Relaxed structures: Pnnm CaBr2(100) on C2/c SrGeO3(10-1)

3 cells of CaBr2(100) on 1 of SrGeO3(10-1), with [010] along [010]; the film is strained by +4.8% and +3.5% in the plane and −6.0% along its normal. The learned potential PET-MAD placed the film on the substrate, for up to three pairs of terminations. DFT then relaxed up to 6 Å on each side of the interface, with the rest of the substrate held and the rest of the film rigid, and the same atoms of each slab alone.

The interface (36 Br, 18 Ca, 24 Ge, 72 O and 24 Sr atoms), relaxed in r2SCAN+rVV10:
174
Lattice="7.2284 0 0 0 13.4565 0 0 0 51.84" pbc="T T F"
O 2.701 3.587 6.766
O 0.887 10.297 6.767
Sr 1.647 1.735 7.911
Sr 1.971 8.466 7.914
Ge 3.21 4.61 8.006
Ge 0.399 11.334 8.005
O 4.993 4.684 8.294
O 5.847 11.419 8.302
O 2.81 6.244 8.407
O 0.81 12.968 8.395
O 6.716 2.321 8.533
O 4.133 9.049 8.528
Ge 6.03 3.668 9.328
Ge 4.813 10.395 9.331
Sr 5.494 0.265 9.456
O 2.51 3.733 9.474
Sr 5.349 6.991 9.452
O 1.106 10.461 9.472
O 2.961 1.074 10.074
O 0.655 7.802 10.074
O 6.78 4.888 10.282
O 4.06 11.611 10.285
O 5.05 2.774 10.562
O 5.793 9.5 10.563
Ge 3.271 2.663 10.682
Ge 0.344 9.392 10.681
Sr 1.723 5.704 10.946
Sr 1.89 12.432 10.945
O 4.278 6.532 11.519
O 6.565 13.261 11.519
O 2.931 3.456 12.162
O 0.683 10.186 12.161
Sr 5.456 4.34 12.665
Sr 5.387 11.068 12.665
Ge 6.877 0.681 12.96
Ge 3.966 7.41 12.96
O 1.442 0.591 13.112
O 2.172 7.319 13.112
O 0.438 5.17 13.302
O 3.176 11.898 13.302
O 6.527 2.285 13.453
O 4.316 9.014 13.453
Sr 1.807 3.048 14.265
Ge 1.121 6.412 14.265
O 4.713 6.412 14.265
Sr 1.807 9.776 14.265
Ge 2.493 13.14 14.265
O 6.129 13.14 14.265
O 4.316 3.811 15.076
O 6.527 10.539 15.076
O 3.176 0.926 15.227
O 0.438 7.654 15.227
O 2.172 5.506 15.418
O 1.442 12.234 15.418
Ge 3.966 5.415 15.569
Ge 6.877 12.143 15.569
Sr 5.387 1.756 15.864
Sr 5.456 8.484 15.864
O 0.677 2.599 16.402
O 2.937 9.327 16.402
O 4.291 6.315 17
O 6.552 13.043 17
Sr 1.841 0.43 17.538
Sr 1.773 7.158 17.538
Ge 0.352 3.499 17.833
Ge 3.263 10.227 17.833
O 5.786 3.408 17.985
O 5.057 10.136 17.985
O 4.052 1.26 18.175
O 6.79 7.988 18.175
O 0.702 5.103 18.326
O 2.913 11.831 18.326
O 1.099 2.502 19.138
Ge 4.736 2.502 19.138
Sr 5.421 5.866 19.138
O 2.515 9.23 19.138
Ge 6.107 9.23 19.138
Sr 5.421 12.594 19.138
O 2.913 6.628 19.949
O 0.702 13.357 19.949
O 4.052 3.744 20.1
O 6.79 10.472 20.1
O 5.786 1.595 20.291
O 5.057 8.323 20.291
Ge 0.352 1.504 20.442
Ge 3.263 8.233 20.442
Sr 1.841 4.574 20.737
Sr 1.773 11.302 20.737
O 6.556 5.458 21.299
O 4.34 12.164 21.252
O 0.685 2.41 21.868
O 2.934 9.114 21.872
Sr 5.455 9.951 22.399
Sr 5.311 3.2 22.469
Ge 3.967 13.023 22.691
Ge 6.809 6.289 22.78
O 2.196 12.857 22.787
O 1.377 6.246 22.994
O 0.486 10.674 22.976
O 3.128 4.144 23.11
O 4.223 1.154 23.286
O 6.432 7.876 23.328
Sr 1.74 8.685 23.928
Ge 1.045 12.019 23.891
Sr 1.66 1.899 24.048
O 5.986 5.252 23.996
O 4.69 11.962 23.954
Ge 2.391 5.288 24.145
O 0.087 13.351 24.303
O 4.126 9.385 24.74
O 6.464 2.685 24.873
O 1.304 4.365 25.21
Ge 3.866 11.015 25.219
O 2.058 11.23 25.163
O 2.94 6.503 25.264
Ge 6.732 4.309 25.351
Sr 5.472 0.495 25.622
Sr 5.184 7.383 25.696
Br 3.65 2.759 26.502
O 6.561 5.395 26.676
Br 0.497 8.825 26.745
O 4.215 11.812 26.688
Br 0.927 0.337 27.206
Ca 1.46 6.077 27.209
Ca 2.288 11.286 27.782
Br 3.82 8.786 28.565
Ca 2.284 2.189 28.882
Br 3.139 4.849 29.404
Br 6.736 2.468 29.592
Br 3.533 13.269 29.571
Br 7.071 6.745 29.717
Br 7.126 11.256 29.695
Ca 5.71 9.024 30.877
Ca 5.844 0.021 31.112
Ca 5.656 4.668 31.069
Br 4.503 2.333 32.465
Br 4.503 6.818 32.465
Br 4.503 11.304 32.465
Br 0.894 0.08 32.742
Br 0.894 4.565 32.742
Br 0.894 9.051 32.742
Ca 2.123 2.31 34.158
Ca 2.123 6.795 34.158
Ca 2.123 11.281 34.158
Br 3.354 0.054 35.57
Br 3.354 4.54 35.57
Br 3.354 9.025 35.57
Br 6.968 2.306 35.843
Br 6.968 6.792 35.843
Br 6.968 11.277 35.843
Ca 5.738 0.077 37.256
Ca 5.738 4.563 37.256
Ca 5.738 9.048 37.256
Br 4.503 2.333 38.666
Br 4.503 6.818 38.666
Br 4.503 11.304 38.666
Br 0.894 0.08 38.943
Br 0.894 4.565 38.943
Br 0.894 9.051 38.943
Ca 2.11 2.324 40.352
Ca 2.11 6.81 40.352
Ca 2.11 11.295 40.352
Br 3.276 0.082 41.827
Br 3.276 4.568 41.827
Br 3.276 9.053 41.827
Br 7.047 2.327 42.089
Br 7.047 6.812 42.089
Br 7.047 11.298 42.089
Ca 5.632 0.086 43.464
Ca 5.632 4.572 43.464
Ca 5.632 9.057 43.464
Br 4.937 2.329 45.041
Br 4.937 6.815 45.041
Br 4.937 11.3 45.041

The strained slab of Pnnm CaBr2(100) alone (36 Br and 18 Ca atoms), relaxed in r2SCAN+rVV10:
54
Lattice="7.2284 0 0 0 13.4565 0 0 0 32" pbc="T T F"
Br 1.33 0.073 6.666
Br 1.349 4.563 6.657
Br 1.344 9.048 6.662
Ca 2.02 2.32 8.244
Ca 2.022 6.805 8.247
Ca 2.021 11.291 8.25
Br 3.422 0.077 9.633
Br 3.42 4.564 9.636
Br 3.417 9.048 9.642
Br 6.876 2.323 9.867
Br 6.877 6.806 9.866
Br 6.873 11.293 9.865
Ca 5.729 0.08 11.357
Ca 5.726 4.566 11.359
Ca 5.726 9.052 11.358
Br 4.505 2.324 12.766
Br 4.505 6.81 12.766
Br 4.505 11.295 12.766
Br 0.896 0.071 13.043
Br 0.896 4.557 13.043
Br 0.896 9.042 13.043
Ca 2.125 2.301 14.46
Ca 2.125 6.787 14.46
Ca 2.125 11.272 14.46
Br 3.357 0.045 15.871
Br 3.357 4.531 15.871
Br 3.357 9.016 15.871
Br 6.97 2.297 16.145
Br 6.97 6.783 16.145
Br 6.97 11.268 16.145
Ca 5.74 0.069 17.557
Ca 5.74 4.554 17.557
Ca 5.74 9.04 17.557
Br 4.505 2.324 18.968
Br 4.505 6.81 18.968
Br 4.505 11.295 18.968
Br 0.896 0.071 19.244
Br 0.896 4.557 19.244
Br 0.896 9.042 19.244
Ca 2.112 2.316 20.653
Ca 2.112 6.801 20.653
Ca 2.112 11.287 20.653
Br 3.279 0.074 22.128
Br 3.279 4.559 22.128
Br 3.279 9.045 22.128
Br 7.049 2.318 22.391
Br 7.049 6.804 22.391
Br 7.049 11.289 22.391
Ca 5.634 0.077 23.765
Ca 5.634 4.563 23.765
Ca 5.634 9.048 23.765
Br 4.94 2.321 25.343
Br 4.94 6.806 25.343
Br 4.94 11.292 25.343
